Relaxed structures: Cmcm ScGe2(010) on P-3m1 CaMg2N2(10-11)

8 cells of ScGe2(010) on 5 of CaMg2N2(10-11), with [10-2] along [1-10-1]; the film is strained by +4.0% and −1.9% in the plane and −0.5% along its normal. The learned potential PET-MAD placed the film on the substrate, for up to three pairs of terminations. DFT then relaxed up to 6 Å on each side of the interface, with the rest of the substrate held and the rest of the film rigid, and the same atoms of each slab alone.

The interface (35 Ca, 64 Ge, 70 Mg, 70 N and 32 Sc atoms), relaxed in r2SCAN+rVV10:
271
Lattice="-5.2847 -6.768 0 12.331 -6.768 0 0 0 46.08" pbc="T T F"
Mg 3.519 -11.191 6.709
Mg 7.043 -11.191 6.709
Mg -1.765 -4.423 6.709
Mg 1.758 -4.423 6.709
Mg 5.281 -4.423 6.709
N 1.759 -10.236 7.245
N 5.282 -10.236 7.245
N 8.806 -10.236 7.245
N -0.002 -3.468 7.245
N 3.521 -3.468 7.245
Ca 0.004 -8.189 7.348
Ca 3.527 -8.189 7.348
Ca 7.051 -8.189 7.348
Ca 10.574 -8.189 7.348
Ca 1.766 -1.421 7.348
N 7.043 -13.154 7.68
N -1.765 -6.386 7.68
N 1.759 -6.386 7.68
N 5.282 -6.386 7.68
N 8.805 -6.386 7.68
Mg 5.281 -12.214 8.339
Mg -3.527 -5.447 8.339
Mg -0.004 -5.447 8.339
Mg 3.519 -5.447 8.339
Mg 7.043 -5.447 8.339
Mg 1.762 -9.741 9.294
Mg 5.285 -9.741 9.294
Mg 8.808 -9.741 9.294
Mg 0 -2.973 9.294
Mg 3.523 -2.973 9.294
N 0 -8.79 9.96
N 3.524 -8.79 9.96
N 7.047 -8.79 9.96
N 10.57 -8.79 9.96
N 1.762 -2.022 9.96
Ca -1.762 -6.901 10.162
Ca 1.761 -6.901 10.162
Ca 5.284 -6.901 10.162
Ca 8.807 -6.901 10.162
Ca -0.001 -0.133 10.162
N 5.284 -11.75 10.374
N -3.523 -4.982 10.374
N 0 -4.982 10.374
N 3.523 -4.982 10.374
N 7.046 -4.982 10.374
Mg 3.523 -10.79 10.994
Mg 7.046 -10.79 10.994
Mg -1.762 -4.022 10.994
Mg 1.761 -4.022 10.994
Mg 5.284 -4.022 10.994
Mg 0 -8.36 12.04
Mg 3.523 -8.36 12.04
Mg 7.046 -8.36 12.04
Mg 10.569 -8.36 12.04
Mg 1.762 -1.592 12.04
N -1.762 -7.404 12.696
N 1.762 -7.404 12.696
N 5.285 -7.404 12.696
N 8.808 -7.404 12.696
N 0 -0.635 12.696
Ca 5.285 -12.27 12.875
Ca -3.523 -5.502 12.875
Ca 0 -5.502 12.875
Ca 3.523 -5.502 12.875
Ca 7.046 -5.502 12.875
N 3.523 -10.368 13.054
N 7.046 -10.368 13.054
N -1.762 -3.6 13.054
N 1.762 -3.601 13.054
N 5.285 -3.6 13.054
Mg 1.762 -9.412 13.71
Mg 5.285 -9.412 13.71
Mg 8.808 -9.412 13.71
Mg 0 -2.644 13.71
Mg 3.523 -2.644 13.71
Mg -1.762 -6.985 14.764
Mg 1.762 -6.985 14.764
Mg 5.285 -6.985 14.764
Mg 8.808 -6.985 14.764
Mg 0 -0.217 14.764
N -3.523 -6.028 15.42
N 0 -6.028 15.42
N 3.523 -6.028 15.42
N 7.046 -6.028 15.42
N 10.569 -6.028 15.42
Ca 3.523 -10.895 15.599
Ca 7.046 -10.895 15.599
Ca -1.762 -4.127 15.599
Ca 1.762 -4.127 15.599
Ca 5.285 -4.127 15.599
N 1.762 -8.993 15.778
N 5.285 -8.993 15.778
N 8.808 -8.993 15.778
N 0 -2.225 15.778
N 3.523 -2.225 15.778
Mg 0 -8.036 16.434
Mg 3.523 -8.036 16.434
Mg 7.046 -8.036 16.434
Mg 10.569 -8.036 16.434
Mg 1.762 -1.268 16.434
Mg 5.285 -12.377 17.487
Mg -3.523 -5.609 17.487
Mg 0 -5.609 17.487
Mg 3.523 -5.609 17.487
Mg 7.046 -5.609 17.487
N 3.523 -11.421 18.143
N 7.046 -11.421 18.143
N -1.762 -4.652 18.143
N 1.762 -4.652 18.143
N 5.285 -4.652 18.143
Ca 1.762 -9.519 18.322
Ca 5.285 -9.519 18.322
Ca 8.808 -9.519 18.322
Ca 0 -2.751 18.322
Ca 3.523 -2.751 18.322
N -3.523 -7.617 18.501
N 0 -7.617 18.501
N 3.523 -7.617 18.501
N 7.046 -7.617 18.501
N 10.569 -7.617 18.501
Mg 7.046 -13.429 19.157
Mg -1.762 -6.661 19.157
Mg 1.762 -6.661 19.157
Mg 5.285 -6.661 19.157
Mg 8.808 -6.661 19.157
Mg 3.526 -11.01 20.225
Mg 7.035 -11.005 20.2
Mg -1.775 -4.235 20.192
Mg 1.769 -4.237 20.228
Mg 5.284 -4.245 20.244
N 5.283 -10.037 20.784
N 8.801 -10.036 20.793
N -0.012 -3.28 20.787
N 1.763 -10.1 20.927
N 3.53 -3.303 20.885
Ca 7.071 -8.117 21.033
Ca 10.555 -8.122 21.006
Ca 1.752 -1.335 21.026
Ca -0.014 -8.115 21.053
Ca 3.542 -8.114 21.061
N 7.039 -13.018 21.214
N -1.77 -6.248 21.217
N 8.793 -6.238 21.239
N 1.762 -6.24 21.276
N 5.289 -6.234 21.289
Mg 5.28 -12.131 21.91
Mg -3.536 -5.312 21.877
Mg -0.034 -5.295 21.888
Mg 7.057 -5.331 21.927
Mg 3.532 -5.309 21.96
Mg 5.347 -9.652 22.787
Mg 8.815 -9.615 22.824
Mg -0.044 -2.806 22.781
Mg 1.805 -9.536 22.913
Mg 3.49 -2.76 22.887
N 7.066 -8.639 23.443
N 10.559 -8.609 23.447
N 1.72 -1.815 23.427
N 3.589 -8.656 23.465
N 0.007 -8.578 23.475
N 5.316 -11.547 23.907
Ca 1.562 -6.794 23.943
N -3.481 -4.75 23.884
N -0.01 -4.713 23.906
Ca 0.003 -0.098 23.919
Ca 5.319 -7.077 23.999
Ca 8.922 -6.973 24.05
Ca -1.883 -6.739 23.961
N 3.553 -4.654 24.048
N 7.055 -4.692 24.37
Mg 7.095 -10.585 24.569
Mg -1.769 -3.709 24.594
Mg 3.756 -10.413 24.671
Mg 1.523 -3.5 24.66
Mg 5.283 -3.335 24.825
Ge 3.42 -5.146 25.838
Ge 7.084 -5.025 26.21
Ge 7.176 -7.658 26.94
Ge 10.776 -5.919 26.864
Ge 9.778 -8.4 27.005
Ge -1.692 -7.57 27.04
Ge -4.426 -6.729 27.008
Ge 8.846 -10.841 27.101
Ge 3.539 -9.187 27.098
Ge 0.986 -8.6 27.13
Ge -0.787 -4.97 27.068
Ge 0.19 -2.5 27.139
Ge 6.352 -10.068 27.201
Ge 4.616 -6.898 27.168
Ge 1.509 -6.131 27.174
Ge 2.692 -3.199 27.247
Sc 4.54 -10.922 29.117
Sc -2.613 -5.882 29.181
Sc 6.242 -5.898 29.189
Sc 8.011 -9.188 29.305
Sc 11.54 -7.58 29.258
Sc 2.74 -7.544 29.275
Sc 0.97 -4.199 29.27
Sc 4.438 -2.435 29.268
Ge 1.82 -10.103 29.839
Ge 7.12 -11.781 29.924
Ge 0.047 -6.704 29.947
Ge 8.89 -6.666 29.858
Ge 3.631 -5.002 29.936
Ge -1.695 -3.345 29.87
Ge 5.366 -8.413 29.974
Ge 1.824 -1.63 29.964
Ge 8.876 -10.932 31.597
Ge 3.592 -9.24 31.597
Ge -1.693 -7.548 31.597
Ge 7.115 -7.548 31.597
Ge 1.83 -5.856 31.597
Ge 10.638 -5.856 31.597
Ge 5.353 -4.164 31.597
Ge 0.068 -2.472 31.597
Sc 6.234 -10.087 32.292
Sc 0.95 -8.395 32.292
Sc 9.758 -8.395 32.292
Sc -4.335 -6.703 32.292
Sc 4.473 -6.703 32.292
Sc -0.812 -5.011 32.292
Sc 7.996 -5.011 32.292
Sc 2.711 -3.319 32.292
Ge 7.114 -11.78 34.471
Ge 4.471 -10.93 34.503
Ge 1.83 -10.088 34.471
Ge 7.994 -9.238 34.503
Ge 5.353 -8.396 34.471
Ge 2.709 -7.546 34.503
Ge 11.517 -7.546 34.503
Ge 0.068 -6.704 34.471
Ge 8.876 -6.704 34.471
Ge -2.575 -5.854 34.503
Ge 6.233 -5.854 34.503
Ge 3.591 -5.012 34.471
Ge 0.948 -4.162 34.503
Ge -1.693 -3.32 34.471
Ge 4.471 -2.47 34.503
Ge 1.83 -1.628 34.471
Sc 8.874 -10.934 36.654
Sc 3.589 -9.242 36.654
Sc -1.696 -7.551 36.654
Sc 7.112 -7.551 36.654
Sc 1.827 -5.859 36.654
Sc 10.635 -5.859 36.654
Sc 5.351 -4.167 36.654
Sc 0.066 -2.474 36.654
Ge 6.231 -10.086 37.346
Ge 0.946 -8.394 37.346
Ge 9.754 -8.394 37.346
Ge -4.339 -6.702 37.346
Ge 4.469 -6.702 37.346
Ge -0.816 -5.01 37.346
Ge 7.992 -5.01 37.346
Ge 2.708 -3.318 37.346
Ge 4.467 -10.935 39.175
Ge 7.99 -9.243 39.175
Ge 2.705 -7.551 39.175
Ge 11.513 -7.551 39.175
Ge -2.579 -5.859 39.175
Ge 6.229 -5.859 39.175
Ge 0.944 -4.167 39.175
Ge 4.467 -2.475 39.175
Sc 7.109 -11.781 39.42
Sc 1.824 -10.089 39.42
Sc 5.347 -8.397 39.42
Sc 0.062 -6.705 39.42
Sc 8.87 -6.705 39.42
Sc 3.585 -5.013 39.42
Sc -1.699 -3.321 39.42
Sc 1.824 -1.629 39.42

The strained slab of Cmcm ScGe2(010) alone (64 Ge and 32 Sc atoms), relaxed in r2SCAN+rVV10:
96
Lattice="-5.2847 -6.768 0 12.331 -6.768 0 0 0 25.6" pbc="T T F"
Ge 8.858 -10.934 6.624
Ge 6.223 -10.097 6.621
Ge 3.577 -9.246 6.614
Ge 0.949 -8.403 6.607
Ge 9.745 -8.407 6.609
Ge -1.715 -7.543 6.61
Ge 7.101 -7.548 6.626
Ge -4.321 -6.706 6.612
Ge 4.488 -6.708 6.616
Ge 10.618 -5.853 6.612
Ge 1.806 -5.848 6.629
Ge -0.806 -5.017 6.628
Ge 7.991 -5.018 6.624
Ge 5.35 -4.18 6.617
Ge 2.684 -3.333 6.619
Ge 0.068 -2.491 6.62
Sc 4.462 -10.934 8.809
Sc 7.985 -9.242 8.805
Sc 11.512 -7.551 8.787
Sc 2.705 -7.548 8.795
Sc -2.579 -5.855 8.809
Sc 6.229 -5.858 8.816
Sc 0.939 -4.167 8.825
Sc 4.461 -2.475 8.788
Ge 7.106 -11.781 9.421
Ge 1.821 -10.085 9.42
Ge 5.344 -8.396 9.422
Ge 0.06 -6.707 9.421
Ge 8.87 -6.705 9.421
Ge 3.585 -5.012 9.422
Ge -1.702 -3.317 9.422
Ge 1.823 -1.627 9.42
Ge 8.868 -10.935 11.145
Ge 3.584 -9.243 11.145
Ge -1.701 -7.551 11.145
Ge 7.107 -7.551 11.145
Ge 1.822 -5.859 11.145
Ge 10.63 -5.859 11.145
Ge 5.345 -4.167 11.145
Ge 0.061 -2.475 11.145
Sc 6.227 -10.09 11.841
Sc 0.942 -8.398 11.841
Sc 9.75 -8.398 11.841
Sc -4.343 -6.706 11.841
Sc 4.465 -6.706 11.841
Sc -0.82 -5.014 11.841
Sc 7.988 -5.014 11.841
Sc 2.703 -3.322 11.841
Ge 7.107 -11.783 14.019
Ge 1.822 -10.091 14.019
Ge 5.345 -8.399 14.019
Ge 0.06 -6.707 14.019
Ge 8.868 -6.707 14.019
Ge 3.583 -5.015 14.019
Ge -1.701 -3.323 14.019
Ge 1.822 -1.631 14.019
Ge 4.463 -10.933 14.052
Ge 7.986 -9.241 14.052
Ge 2.702 -7.549 14.052
Ge 11.509 -7.549 14.052
Ge -2.583 -5.857 14.052
Ge 6.225 -5.857 14.052
Ge 0.94 -4.165 14.052
Ge 4.463 -2.473 14.052
Sc 8.866 -10.938 16.203
Sc 3.581 -9.246 16.203
Sc -1.704 -7.554 16.203
Sc 7.104 -7.554 16.203
Sc 1.819 -5.862 16.203
Sc 10.627 -5.862 16.203
Sc 5.343 -4.17 16.203
Sc 0.058 -2.478 16.203
Ge 6.223 -10.09 16.895
Ge 0.938 -8.398 16.895
Ge 9.746 -8.398 16.895
Ge -4.346 -6.706 16.895
Ge 4.461 -6.706 16.895
Ge -0.823 -5.014 16.895
Ge 7.984 -5.014 16.895
Ge 2.7 -3.322 16.895
Ge 4.459 -10.939 18.724
Ge 7.982 -9.247 18.724
Ge 2.697 -7.555 18.724
Ge 11.505 -7.555 18.724
Ge -2.587 -5.863 18.724
Ge 6.221 -5.863 18.724
Ge 0.936 -4.171 18.724
Ge 4.459 -2.479 18.724
Sc 7.101 -11.784 18.969
Sc 1.816 -10.092 18.969
Sc 5.339 -8.4 18.969
Sc 0.054 -6.708 18.969
Sc 8.862 -6.708 18.969
Sc 3.578 -5.016 18.969
Sc -1.707 -3.324 18.969
Sc 1.816 -1.632 18.969

The interface (35 Ca, 64 Ge, 70 Mg, 70 N and 32 Sc atoms), relaxed in r2SCAN+rVV10:
271
Lattice="-5.2847 -6.768 0 12.331 -6.768 0 0 0 46.08" pbc="T T F"
Mg 3.519 -11.191 6.859
Mg 7.043 -11.191 6.859
Mg -1.765 -4.423 6.859
Mg 1.758 -4.423 6.859
Mg 5.281 -4.423 6.859
N 1.759 -10.236 7.395
N 5.282 -10.236 7.395
N 8.806 -10.236 7.395
N -0.002 -3.468 7.395
N 3.521 -3.468 7.395
Ca 0.004 -8.189 7.498
Ca 3.527 -8.189 7.498
Ca 7.051 -8.189 7.498
Ca 10.574 -8.189 7.498
Ca 1.766 -1.421 7.498
N 7.043 -13.154 7.83
N -1.765 -6.386 7.83
N 1.759 -6.386 7.83
N 5.282 -6.386 7.83
N 8.805 -6.386 7.83
Mg 5.281 -12.214 8.489
Mg -3.527 -5.447 8.489
Mg -0.004 -5.447 8.489
Mg 3.519 -5.447 8.489
Mg 7.043 -5.447 8.489
Mg 1.762 -9.741 9.444
Mg 5.285 -9.741 9.444
Mg 8.808 -9.741 9.444
Mg 0 -2.973 9.444
Mg 3.523 -2.973 9.444
N 0 -8.79 10.11
N 3.524 -8.79 10.11
N 7.047 -8.79 10.11
N 10.57 -8.79 10.11
N 1.762 -2.022 10.11
Ca -1.762 -6.901 10.312
Ca 1.761 -6.901 10.312
Ca 5.284 -6.901 10.312
Ca 8.807 -6.901 10.312
Ca -0.001 -0.133 10.312
N 5.284 -11.75 10.524
N -3.523 -4.982 10.524
N 0 -4.982 10.524
N 3.523 -4.982 10.524
N 7.046 -4.982 10.524
Mg 3.523 -10.79 11.143
Mg 7.046 -10.79 11.143
Mg -1.762 -4.022 11.143
Mg 1.761 -4.022 11.143
Mg 5.284 -4.022 11.143
Mg 0 -8.36 12.19
Mg 3.523 -8.36 12.19
Mg 7.046 -8.36 12.19
Mg 10.569 -8.36 12.19
Mg 1.762 -1.592 12.19
N -1.762 -7.404 12.846
N 1.762 -7.404 12.846
N 5.285 -7.404 12.846
N 8.808 -7.404 12.846
N 0 -0.635 12.846
Ca 5.285 -12.27 13.025
Ca -3.523 -5.502 13.025
Ca 0 -5.502 13.025
Ca 3.523 -5.502 13.025
Ca 7.046 -5.502 13.025
N 3.523 -10.368 13.204
N 7.046 -10.368 13.204
N -1.762 -3.6 13.204
N 1.762 -3.601 13.204
N 5.285 -3.6 13.204
Mg 1.762 -9.412 13.86
Mg 5.285 -9.412 13.86
Mg 8.808 -9.412 13.86
Mg 0 -2.644 13.86
Mg 3.523 -2.644 13.86
Mg -1.762 -6.985 14.913
Mg 1.762 -6.985 14.913
Mg 5.285 -6.985 14.913
Mg 8.808 -6.985 14.913
Mg 0 -0.217 14.913
N -3.523 -6.028 15.569
N 0 -6.028 15.569
N 3.523 -6.028 15.569
N 7.046 -6.028 15.569
N 10.569 -6.028 15.569
Ca 3.523 -10.895 15.748
Ca 7.046 -10.895 15.748
Ca -1.762 -4.127 15.748
Ca 1.762 -4.127 15.748
Ca 5.285 -4.127 15.748
N 1.762 -8.993 15.928
N 5.285 -8.993 15.928
N 8.808 -8.993 15.928
N 0 -2.225 15.928
N 3.523 -2.225 15.928
Mg 0 -8.036 16.584
Mg 3.523 -8.036 16.584
Mg 7.046 -8.036 16.584
Mg 10.569 -8.036 16.584
Mg 1.762 -1.268 16.584
Mg 5.285 -12.377 17.637
Mg -3.523 -5.609 17.637
Mg 0 -5.609 17.637
Mg 3.523 -5.609 17.637
Mg 7.046 -5.609 17.637
N 3.523 -11.421 18.293
N 7.046 -11.421 18.293
N -1.762 -4.652 18.293
N 1.762 -4.652 18.293
N 5.285 -4.652 18.293
Ca 1.762 -9.519 18.472
Ca 5.285 -9.519 18.472
Ca 8.808 -9.519 18.472
Ca 0 -2.751 18.472
Ca 3.523 -2.751 18.472
N -3.523 -7.617 18.651
N 0 -7.617 18.651
N 3.523 -7.617 18.651
N 7.046 -7.617 18.651
N 10.569 -7.617 18.651
Mg 7.046 -13.429 19.307
Mg -1.762 -6.661 19.307
Mg 1.762 -6.661 19.307
Mg 5.285 -6.661 19.307
Mg 8.808 -6.661 19.307
Mg 3.561 -10.989 20.313
Mg 5.248 -4.232 20.333
Mg 7.093 -11.027 20.395
Mg 1.725 -4.233 20.395
Mg -1.753 -4.279 20.482
N 1.775 -10.092 20.83
N 5.318 -10.061 20.894
N 3.496 -3.291 20.978
Ca 10.56 -8.16 21.144
Ca 0 -8.112 21.13
Ca 3.523 -8.051 21.106
N 8.846 -10.05 21.18
Ca 7.133 -8.188 21.203
N -0.024 -3.27 21.158
Ca 1.748 -1.322 21.273
N 7.057 -13.031 21.412
N 8.83 -6.319 21.356
N 1.783 -6.223 21.386
N 5.24 -6.237 21.364
N -1.76 -6.224 21.492
Mg 7.046 -5.356 21.891
Mg 5.276 -12.112 22.036
Mg 3.511 -5.276 22.073
Mg -3.562 -5.277 22.23
Mg 0.065 -5.349 22.218
Mg 1.842 -9.645 22.782
Mg 5.232 -9.518 22.827
Mg 3.558 -2.87 22.991
Mg 0.005 -2.739 23.203
Mg 8.804 -9.592 23.392
N 0.106 -8.64 23.394
N 3.514 -8.674 23.501
N 6.95 -8.567 23.612
N 1.833 -1.879 23.73
N 7.082 -4.768 23.839
Ca 5.263 -6.732 23.933
N 5.18 -11.685 24.03
Ca 8.643 -6.748 24.024
Ca -1.507 -7.144 24.061
Ca 1.883 -7.073 24.073
Ca 7 -13.413 24.279
N 3.69 -4.623 24.286
N 0.157 -5.201 24.408
N -1.616 -2.215 24.361
N 8.498 -11.43 24.451
Mg 3.575 -10.555 24.576
Mg 5.503 -3.511 24.582
Mg 6.602 -10.361 24.715
Mg -1.77 -4.337 24.818
Mg 1.824 -3.782 24.791
Ge 6.972 -5.165 25.912
Sc -1.152 -2.27 26.525
Sc 0.533 -5.862 26.636
Sc 4.069 -4.504 26.603
Sc 8.097 -11.06 26.794
Ge -0.23 -8.57 27.017
Sc -2.864 -7.661 27.01
Sc 6.113 -7.553 26.978
Sc 9.57 -5.777 26.996
Sc 2.439 -9.517 27.14
Ge 3.277 -6.93 27.246
Ge 6.928 -13.466 27.349
Ge 5.277 -10.096 27.283
Ge 8.674 -8.355 27.334
Ge -1.841 -5.056 27.446
Ge 1.512 -3.411 27.409
Ge 5.069 -5.928 28.914
Ge 1.506 -7.675 29.021
Ge 3.372 -2.609 29.018
Ge 6.975 -9.294 29.126
Ge 10.453 -7.579 29.085
Ge 3.434 -10.991 29.204
Ge -3.646 -5.917 29.193
Ge -0.142 -4.248 29.162
Sc 6.074 -11.802 29.696
Sc 9.584 -10.119 29.702
Sc 4.284 -8.447 29.697
Sc -1.025 -6.818 29.68
Sc 7.777 -6.734 29.705
Sc 2.479 -5.149 29.666
Sc 5.938 -3.454 29.708
Sc 0.707 -1.705 29.691
Ge 7.787 -11.004 31.894
Ge 5.146 -10.162 31.861
Ge 2.502 -9.312 31.894
Ge -0.139 -8.47 31.861
Ge 8.669 -8.47 31.861
Ge -2.783 -7.62 31.894
Ge 6.025 -7.62 31.894
Ge 3.384 -6.778 31.861
Ge 12.192 -6.778 31.861
Ge 0.741 -5.928 31.894
Ge 9.548 -5.928 31.894
Ge -1.901 -5.086 31.861
Ge 6.907 -5.086 31.861
Ge 4.264 -4.236 31.894
Ge 1.622 -3.394 31.861
Ge -1.021 -2.544 31.894
Sc 3.384 -11.004 34.073
Sc 6.907 -9.312 34.073
Sc 1.622 -7.62 34.073
Sc 10.43 -7.62 34.073
Sc -3.662 -5.928 34.073
Sc 5.146 -5.928 34.073
Sc -0.139 -4.236 34.073
Sc 3.384 -2.544 34.073
Ge 6.026 -11.85 34.769
Ge 9.549 -10.158 34.769
Ge 4.265 -8.466 34.769
Ge -1.02 -6.774 34.769
Ge 7.788 -6.774 34.769
Ge 2.503 -5.082 34.769
Ge 6.026 -3.39 34.769
Ge 0.742 -1.698 34.769
Ge 7.787 -11.006 36.476
Ge 2.502 -9.314 36.476
Ge -2.782 -7.622 36.476
Ge 6.025 -7.622 36.476
Ge 0.741 -5.93 36.476
Ge 9.549 -5.93 36.476
Ge 4.264 -4.238 36.476
Ge -1.021 -2.546 36.476
Sc 5.143 -10.161 37.038
Sc -0.142 -8.469 37.038
Sc 8.666 -8.469 37.038
Sc 3.381 -6.777 37.038
Sc 12.189 -6.777 37.038
Sc -1.903 -5.085 37.038
Sc 6.904 -5.085 37.038
Sc 1.62 -3.393 37.038
Ge 6.021 -11.844 39.283
Ge 3.379 -11.002 39.282
Ge 9.544 -10.152 39.283
Ge 6.902 -9.31 39.282
Ge 4.26 -8.46 39.283
Ge 1.618 -7.618 39.282
Ge 10.425 -7.618 39.282
Ge -1.025 -6.768 39.283
Ge 7.783 -6.768 39.283
Ge -3.667 -5.926 39.282
Ge 5.141 -5.926 39.282
Ge 2.498 -5.076 39.283
Ge -0.144 -4.234 39.282
Ge 6.021 -3.384 39.283
Ge 3.379 -2.542 39.282
Ge 0.736 -1.692 39.283

The strained slab of Cmcm ScGe2(010) alone (64 Ge and 32 Sc atoms), relaxed in r2SCAN+rVV10:
96
Lattice="-5.2847 -6.768 0 12.331 -6.768 0 0 0 25.6" pbc="T T F"
Sc 7.859 -11.014 6.684
Sc 2.574 -9.322 6.684
Sc -2.711 -7.63 6.684
Sc 6.097 -7.63 6.684
Sc 0.813 -5.939 6.684
Sc 9.62 -5.938 6.684
Sc 4.336 -4.247 6.684
Sc -0.949 -2.554 6.684
Ge 5.216 -10.168 6.963
Ge -0.068 -8.476 6.963
Ge 8.74 -8.476 6.963
Ge 3.455 -6.784 6.963
Ge 12.263 -6.784 6.963
Ge -1.83 -5.092 6.963
Ge 6.978 -5.092 6.963
Ge 1.693 -3.4 6.963
Ge 3.455 -11.014 8.832
Ge 6.978 -9.322 8.832
Ge 1.694 -7.631 8.832
Ge 10.501 -7.63 8.832
Ge -3.591 -5.939 8.832
Ge 5.217 -5.939 8.832
Ge -0.068 -4.247 8.832
Ge 3.455 -2.554 8.832
Sc 6.098 -11.861 9.382
Sc 9.621 -10.169 9.383
Sc 4.336 -8.477 9.382
Sc -0.948 -6.785 9.383
Sc 7.859 -6.785 9.382
Sc 2.575 -5.093 9.382
Sc 6.098 -3.401 9.382
Sc 0.813 -1.709 9.382
Ge 5.218 -10.171 11.549
Ge -0.067 -8.479 11.549
Ge 8.741 -8.479 11.549
Ge 3.457 -6.787 11.549
Ge 12.265 -6.787 11.549
Ge -1.828 -5.095 11.549
Ge 6.98 -5.095 11.549
Ge 1.695 -3.402 11.549
Ge 7.859 -11.012 11.582
Ge 2.575 -9.32 11.582
Ge -2.71 -7.628 11.582
Ge 6.098 -7.628 11.582
Ge 0.813 -5.936 11.582
Ge 9.621 -5.936 11.582
Ge 4.336 -4.244 11.582
Ge -0.948 -2.552 11.582
Sc 3.457 -11.012 13.762
Sc 6.98 -9.32 13.762
Sc 1.695 -7.628 13.762
Sc 10.503 -7.628 13.762
Sc -3.59 -5.936 13.762
Sc 5.218 -5.936 13.762
Sc -0.067 -4.244 13.762
Sc 3.457 -2.552 13.762
Ge 6.099 -11.858 14.457
Ge 9.622 -10.166 14.457
Ge 4.337 -8.474 14.457
Ge -0.947 -6.782 14.457
Ge 7.861 -6.782 14.457
Ge 2.576 -5.09 14.457
Ge 6.099 -3.398 14.457
Ge 0.814 -1.706 14.457
Ge 7.86 -11.014 16.165
Ge 2.575 -9.322 16.165
Ge -2.71 -7.63 16.165
Ge 6.098 -7.63 16.165
Ge 0.813 -5.938 16.165
Ge 9.621 -5.938 16.165
Ge 4.337 -4.246 16.165
Ge -0.948 -2.554 16.165
Sc 5.216 -10.169 16.727
Sc -0.069 -8.477 16.727
Sc 8.739 -8.477 16.727
Sc 3.454 -6.785 16.727
Sc 12.262 -6.785 16.727
Sc -1.831 -5.093 16.727
Sc 6.977 -5.093 16.727
Sc 1.692 -3.401 16.727
Ge 6.094 -11.853 18.971
Ge 3.452 -11.01 18.971
Ge 9.617 -10.161 18.971
Ge 6.975 -9.318 18.971
Ge 4.332 -8.469 18.971
Ge 1.69 -7.626 18.971
Ge 10.498 -7.626 18.971
Ge -0.953 -6.777 18.971
Ge 7.855 -6.777 18.971
Ge -3.594 -5.934 18.971
Ge 5.214 -5.934 18.971
Ge 2.571 -5.085 18.971
Ge -0.071 -4.242 18.971
Ge 6.094 -3.393 18.971
Ge 3.452 -2.55 18.971
Ge 0.809 -1.701 18.971
